Relaxed structures: Im-3m Na(100) on P42/mnm MgF2(100)

3 cells of Na(100) on 4 of MgF2(100), with [01-1] along [001]; the film is strained by +3.4% and +2.3% in the plane and −3.1% along its normal. The learned potential PET-MAD placed the film on the substrate, for up to three pairs of terminations. DFT then relaxed up to 6 Å on each side of the interface, with the rest of the substrate held and the rest of the film rigid, and the same atoms of each slab alone.

The interface (F64Mg32Na18), relaxed in r2SCAN+rVV10:
114
Lattice="-6.0533 0 0 -3.0267 -9.1727 0 0 0 43.2" pbc="T T F"
F -6.054 -7.535 6.528
F -3.028 -7.535 6.528
F -6.054 -2.948 6.528
F -3.028 -2.948 6.528
Mg -7.567 -6.936 7.51
Mg -4.541 -6.936 7.51
Mg -4.541 -2.35 7.51
Mg -1.514 -2.35 7.51
F -6.054 -5.865 8.357
F -3.027 -5.865 8.357
F -6.054 -1.279 8.357
F -3.027 -1.279 8.357
F -7.567 -8.22 8.97
F -4.541 -8.22 8.97
F -4.541 -3.634 8.97
F -1.514 -3.634 8.97
Mg -6.054 -9.17 9.848
Mg -3.027 -9.17 9.848
Mg -6.054 -4.583 9.848
Mg -3.027 -4.583 9.848
F -7.567 -5.513 10.736
F -4.54 -5.513 10.736
F -4.54 -0.927 10.736
F -1.514 -0.927 10.736
F -6.053 -7.798 11.257
F -3.027 -7.798 11.257
F -6.053 -3.212 11.257
F -3.027 -3.212 11.257
Mg -7.567 -6.88 12.158
Mg -4.54 -6.88 12.158
Mg -4.54 -2.293 12.158
Mg -1.513 -2.293 12.158
F -6.053 -5.975 13.063
F -3.027 -5.975 13.063
F -6.053 -1.388 13.063
F -3.027 -1.388 13.063
F -7.567 -8.268 13.546
F -4.54 -8.268 13.546
F -4.54 -3.682 13.546
F -1.513 -3.682 13.546
Mg -6.053 -4.586 14.451
Mg -3.027 -4.586 14.451
Mg -3.027 0 14.451
Mg 0 0 14.451
F -7.567 -5.491 15.356
F -4.54 -5.491 15.356
F -4.54 -0.905 15.356
F -1.513 -0.905 15.356
F -6.053 -7.784 15.839
F -3.027 -7.784 15.839
F -6.053 -3.198 15.839
F -3.027 -3.198 15.839
Mg -7.567 -6.88 16.744
Mg -4.54 -6.88 16.744
Mg -4.54 -2.293 16.744
Mg -1.513 -2.293 16.744
F -6.053 -5.975 17.649
F -3.027 -5.975 17.649
F -6.053 -1.388 17.649
F -3.027 -1.388 17.649
F -7.567 -8.268 18.132
F -4.54 -8.268 18.132
F -4.54 -3.682 18.132
F -1.513 -3.682 18.132
Mg -6.053 -4.586 19.037
Mg -3.027 -4.586 19.037
Mg -3.027 0 19.037
Mg 0 0 19.037
F -4.54 -0.899 19.926
F -1.513 -0.904 19.924
F -7.567 -5.505 19.967
F -4.54 -5.497 19.982
F -6.044 -3.19 20.412
F -3.037 -3.189 20.412
F -6.046 -7.803 20.479
F -3.034 -7.803 20.479
Mg -4.54 -2.273 21.315
Mg -1.514 -2.276 21.309
Mg -7.567 -6.905 21.387
Mg -4.54 -6.896 21.407
F -6.048 -1.367 22.205
F -3.033 -1.367 22.205
F -6.064 -5.973 22.32
F -3.016 -5.973 22.321
F -1.514 -3.687 22.635
F -7.567 -8.257 22.828
F -4.54 -3.579 22.785
F -4.54 -8.249 22.862
Mg -3.022 -4.551 23.657
Mg -6.059 -4.549 23.655
Mg -6.067 -0.11 23.715
Mg -3.014 -0.11 23.717
F -1.513 -1.118 24.475
F -4.542 -5.19 24.66
F -4.541 -0.82 24.673
F -1.513 -4.582 24.875
Na -1.518 -2.602 26.31
Na -4.559 -6.417 26.511
Na -4.545 -0.004 26.822
Na -7.589 -5.934 28.554
Na -4.547 -9.115 28.746
Na -4.553 -3.107 28.65
Na -7.58 -9.086 30.701
Na -4.561 -6.053 30.689
Na -1.529 -2.987 30.665
Na -4.559 -9.097 32.768
Na -7.585 -6.04 32.768
Na -4.559 -2.982 32.768
Na -7.597 -9.112 34.784
Na -4.571 -6.055 34.784
Na -1.544 -2.997 34.784
Na -4.57 -9.108 36.807
Na -7.597 -6.051 36.807
Na -4.57 -2.993 36.807

The strained slab of Im-3m Na(100) alone (Na18), relaxed in r2SCAN+rVV10:
18
Lattice="-6.0533 0 0 -3.0267 -9.1727 0 0 0 24" pbc="T T F"
Na -7.602 -9.072 6.96
Na -4.573 -6.013 6.954
Na -1.548 -2.957 6.953
Na -4.58 -9.071 9.002
Na -7.605 -6.014 9.002
Na -4.58 -2.956 9.005
Na -7.605 -9.076 10.988
Na -4.58 -6.02 10.99
Na -1.556 -2.957 10.989
Na -4.577 -9.076 13.007
Na -7.603 -6.019 13.007
Na -4.577 -2.961 13.007
Na -7.615 -9.091 15.023
Na -4.589 -6.033 15.023
Na -1.562 -2.976 15.023
Na -4.589 -9.087 17.047
Na -7.615 -6.029 17.047
Na -4.589 -2.972 17.047
